Relaxed structures: Hf3AuN

One point defect at a time was put into Hf3AuN: Au-on-Hf antisite; Au vacancy. The perfect cell has 40 atoms. Its lattice was held, and the atoms relaxed.

A neutral Au-on-Hf antisite in Hf3AuN (Pm-3m), 40-atom cell, relaxed in r2SCAN:
{"group": "P4/mmm", "cell": {"a": 8.771, "c": 8.771}, "sites": [["Au", "1a", 0, 0, 0], ["Au", "4j", 0.2606, 0.2606, 0], ["Au", "4k", 0.2476, 0.2476, 0.5], ["Hf", "1b", 0, 0, 0.5], ["Hf", "1c", 0.5, 0.5, 0], ["Hf", "1d", 0.5, 0.5, 0.5], ["Hf", "2e", 0, 0.5, 0.5], ["Hf", "2f", 0, 0.5, 0], ["Hf", "8s", 0, 0.2488, 0.2402], ["Hf", "8t", 0.2493, 0.5, 0.2542], ["N", "2g", 0, 0, 0.2547], ["N", "2h", 0.5, 0.5, 0.2484], ["N", "4i", 0, 0.5, 0.2501]]}

A neutral Au-on-Hf antisite in Hf3AuN (Pm-3m), 40-atom cell, relaxed in PBEsol:
{"group": "P4/mmm", "cell": {"a": 8.721, "c": 8.721}, "sites": [["Au", "1a", 0, 0, 0], ["Au", "4j", 0.2602, 0.2602, 0], ["Au", "4k", 0.247, 0.247, 0.5], ["Hf", "1b", 0, 0, 0.5], ["Hf", "1c", 0.5, 0.5, 0], ["Hf", "1d", 0.5, 0.5, 0.5], ["Hf", "2e", 0, 0.5, 0.5], ["Hf", "2f", 0, 0.5, 0], ["Hf", "8s", 0, 0.2488, 0.2404], ["Hf", "8t", 0.2493, 0.5, 0.2545], ["N", "2g", 0, 0, 0.2522], ["N", "2h", 0.5, 0.5, 0.2487], ["N", "4i", 0, 0.5, 0.2497]]}

A neutral Au-on-Hf antisite in Hf3AuN (Pm-3m), 40-atom cell, relaxed in r2SCAN+D3(BJ)-ATM:
{"group": "P4/mmm", "cell": {"a": 8.751, "c": 8.751}, "sites": [["Au", "1a", 0, 0, 0], ["Au", "4j", 0.2605, 0.2605, 0], ["Au", "4k", 0.2473, 0.2473, 0.5], ["Hf", "1b", 0, 0, 0.5], ["Hf", "1c", 0.5, 0.5, 0], ["Hf", "1d", 0.5, 0.5, 0.5], ["Hf", "2e", 0, 0.5, 0.5], ["Hf", "2f", 0, 0.5, 0], ["Hf", "8s", 0, 0.2489, 0.2402], ["Hf", "8t", 0.2493, 0.5, 0.2543], ["N", "2g", 0, 0, 0.2544], ["N", "2h", 0.5, 0.5, 0.2485], ["N", "4i", 0, 0.5, 0.25]]}

A neutral Au vacancy in Hf3AuN (Pm-3m), 40-atom cell, relaxed in r2SCAN:
{"group": "Pm-3m", "cell": {"a": 8.771}, "sites": [["Au", "1b", 0.5, 0.5, 0.5], ["Au", "3c", 0, 0.5, 0.5], ["Au", "3d", 0, 0, 0.5], ["Hf", "12i", 0, 0.2496, 0.2496], ["Hf", "12j", 0.2503, 0.2503, 0.5], ["N", "8g", 0.2495, 0.2495, 0.2495]]}

A neutral Au vacancy in Hf3AuN (Pm-3m), 40-atom cell, relaxed in PBEsol:
{"group": "Pm-3m", "cell": {"a": 8.721}, "sites": [["Au", "1b", 0.5, 0.5, 0.5], ["Au", "3c", 0, 0.5, 0.5], ["Au", "3d", 0, 0, 0.5], ["Hf", "12i", 0, 0.2498, 0.2498], ["Hf", "12j", 0.2502, 0.2502, 0.5], ["N", "8g", 0.2496, 0.2496, 0.2496]]}

A neutral Au vacancy in Hf3AuN (Pm-3m), 40-atom cell, relaxed in r2SCAN+D3(BJ)-ATM:
{"group": "Pm-3m", "cell": {"a": 8.751}, "sites": [["Au", "1b", 0.5, 0.5, 0.5], ["Au", "3c", 0, 0.5, 0.5], ["Au", "3d", 0, 0, 0.5], ["Hf", "12i", 0, 0.2495, 0.2495], ["Hf", "12j", 0.2503, 0.2503, 0.5], ["N", "8g", 0.2495, 0.2495, 0.2495]]}
